Relaxed surfaces of ZrGeSi (Cmcm)

Miller indices refer to the conventional cell with roughly a = 3.8 Å, b = 14.9 Å, c = 3.7 Å. A slab's termination, or an adsorbate's site, needn't be the most stable one. Unless it was free, the lattice is the bulk crystal's, which may come from another functional.

A (021) slab (6 Ge, 6 Si and 6 Zr atoms), relaxed in r2SCAN:
18
Lattice="3.7608 0 0 1.8804 8.3838 0 0 0 24.0067" pbc="T T F"
Si 3.762 5.917 7.57
Ge 3.761 2.079 7.703
Zr 1.882 7.693 8.569
Zr 1.881 4.201 8.82
Ge 1.88 1.371 9.325
Si 3.761 6.138 9.876
Si 3.761 3.955 10.816
Ge 3.761 0.475 11.175
Zr 1.88 6.065 11.86
Zr 1.88 2.457 12.146
Ge 3.76 8.046 12.832
Si 3.76 4.567 13.191
Si 3.76 2.384 14.13
Ge 1.88 7.151 14.681
Zr 1.88 4.32 15.186
Zr 1.879 0.828 15.438
Ge 3.761 6.443 16.303
Si 3.76 2.605 16.436

A (021) slab with H added as an adsorbate (12 Ge, 1 H, 12 Si and 12 Zr atoms), relaxed in r2SCAN with the first 22 atoms held:
37
Lattice="7.5215 0 0 1.8804 8.3838 0 0 0 24.0067" pbc="T T F"
Si 3.762 5.917 6.32
Si 7.522 5.917 6.32
Ge 3.761 2.079 6.453
Ge 7.522 2.079 6.453
Zr 1.882 7.693 7.319
Zr 5.642 7.693 7.319
Zr 1.881 4.201 7.57
Zr 5.641 4.201 7.57
Ge 1.88 1.371 8.075
Ge 5.641 1.371 8.075
Si 3.761 6.138 8.626
Si 7.522 6.138 8.626
Si 3.761 3.955 9.566
Si 7.522 3.955 9.566
Ge 3.761 0.475 9.925
Ge 7.522 0.475 9.925
Zr 1.88 6.065 10.61
Zr 5.641 6.065 10.61
Zr 1.88 2.457 10.896
Zr 5.641 2.457 10.896
Ge 3.76 8.046 11.582
Ge 7.521 8.046 11.582
Si 3.759 4.532 11.931
Si 7.52 4.528 11.933
Si 7.52 2.348 12.878
Si 3.761 2.364 12.881
Ge 1.845 7.144 13.398
Ge 5.668 7.145 13.404
Zr 1.863 4.3 13.952
Zr 5.65 4.297 13.952
Zr 1.878 0.815 14.157
Zr 5.645 0.815 14.177
Ge 3.759 6.292 14.876
Ge 7.526 6.421 15.059
Si 3.754 2.567 15.192
Si 7.526 2.597 15.188
H 3.754 7.544 15.876

A (021) slab with H added as an adsorbate (12 Ge, 1 H, 12 Si and 12 Zr atoms), relaxed in r2SCAN with the first 22 atoms held:
37
Lattice="7.5215 0 0 1.8804 8.3838 0 0 0 24.0067" pbc="T T F"
Si 3.762 5.917 6.32
Si 7.522 5.917 6.32
Ge 3.761 2.079 6.453
Ge 7.522 2.079 6.453
Zr 1.882 7.693 7.319
Zr 5.642 7.693 7.319
Zr 1.881 4.201 7.57
Zr 5.641 4.201 7.57
Ge 1.88 1.371 8.075
Ge 5.641 1.371 8.075
Si 3.761 6.138 8.626
Si 7.522 6.138 8.626
Si 3.761 3.955 9.566
Si 7.522 3.955 9.566
Ge 3.761 0.475 9.925
Ge 7.522 0.475 9.925
Zr 1.88 6.065 10.61
Zr 5.641 6.065 10.61
Zr 1.88 2.457 10.896
Zr 5.641 2.457 10.896
Ge 3.76 8.046 11.582
Ge 7.521 8.046 11.582
Si 7.52 4.558 11.927
Si 3.76 4.557 11.954
Si 3.762 2.367 12.888
Si 7.52 2.376 12.885
Ge 1.88 7.148 13.442
Ge 5.638 7.141 13.407
Zr 1.837 4.33 13.95
Zr 5.676 4.33 13.955
Zr 1.885 0.824 14.144
Zr 5.641 0.824 14.152
Ge 3.78 6.47 15.062
Ge 7.513 6.463 15.05
Si 7.521 2.59 15.197
Si 3.758 2.828 15.214
H 3.753 1.233 15.46

A (021) slab with N added as an adsorbate (12 Ge, 1 N, 12 Si and 12 Zr atoms), relaxed in r2SCAN with the first 22 atoms held:
37
Lattice="7.5215 0 0 1.8804 8.3838 0 0 0 24.0067" pbc="T T F"
Si 3.762 5.917 6.32
Si 7.522 5.917 6.32
Ge 3.761 2.079 6.453
Ge 7.522 2.079 6.453
Zr 1.882 7.693 7.319
Zr 5.642 7.693 7.319
Zr 1.881 4.201 7.57
Zr 5.641 4.201 7.57
Ge 1.88 1.371 8.075
Ge 5.641 1.371 8.075
Si 3.761 6.138 8.626
Si 7.522 6.138 8.626
Si 3.761 3.955 9.566
Si 7.522 3.955 9.566
Ge 3.761 0.475 9.925
Ge 7.522 0.475 9.925
Zr 1.88 6.065 10.61
Zr 5.641 6.065 10.61
Zr 1.88 2.457 10.896
Zr 5.641 2.457 10.896
Ge 3.76 8.046 11.582
Ge 7.521 8.046 11.582
Si 3.784 4.556 11.923
Si 7.497 4.556 11.924
Si 3.794 2.366 12.889
Si 7.486 2.373 12.89
Ge 5.647 7.139 13.435
Ge 1.855 7.159 13.405
Zr 1.882 4.347 13.873
Zr 5.64 4.357 13.958
Zr 1.869 0.778 14.161
Zr 5.649 0.824 14.237
Ge 3.752 6.434 15.037
Ge 7.513 6.45 15.063
Si 3.648 2.58 15.297
Si 7.629 2.59 15.301
N 1.878 2.73 15.442

A (021) slab with N added as an adsorbate (12 Ge, 1 N, 12 Si and 12 Zr atoms), relaxed in r2SCAN with the first 22 atoms held:
37
Lattice="7.5215 0 0 1.8804 8.3838 0 0 0 24.0067" pbc="T T F"
Si 3.762 5.917 6.32
Si 7.522 5.917 6.32
Ge 3.761 2.079 6.453
Ge 7.522 2.079 6.453
Zr 1.882 7.693 7.319
Zr 5.642 7.693 7.319
Zr 1.881 4.201 7.57
Zr 5.641 4.201 7.57
Ge 1.88 1.371 8.075
Ge 5.641 1.371 8.075
Si 3.761 6.138 8.626
Si 7.522 6.138 8.626
Si 3.761 3.955 9.566
Si 7.522 3.955 9.566
Ge 3.761 0.475 9.925
Ge 7.522 0.475 9.925
Zr 1.88 6.065 10.61
Zr 5.641 6.065 10.61
Zr 1.88 2.457 10.896
Zr 5.641 2.457 10.896
Ge 3.76 8.046 11.582
Ge 7.521 8.046 11.582
Si 7.525 4.523 11.91
Si 3.754 4.559 11.935
Si 7.518 2.326 12.921
Si 3.762 2.42 12.896
Ge 5.632 7.107 13.342
Ge 1.884 7.159 13.465
Zr 1.841 4.332 13.896
Zr 5.68 4.316 13.892
Zr 2.061 0.839 14.357
Zr 5.452 0.82 14.372
Ge 3.782 6.407 15.017
Ge 7.493 6.389 14.995
Si 7.519 2.583 15.221
Si 3.754 2.881 15.305
N 3.751 1.161 15.593
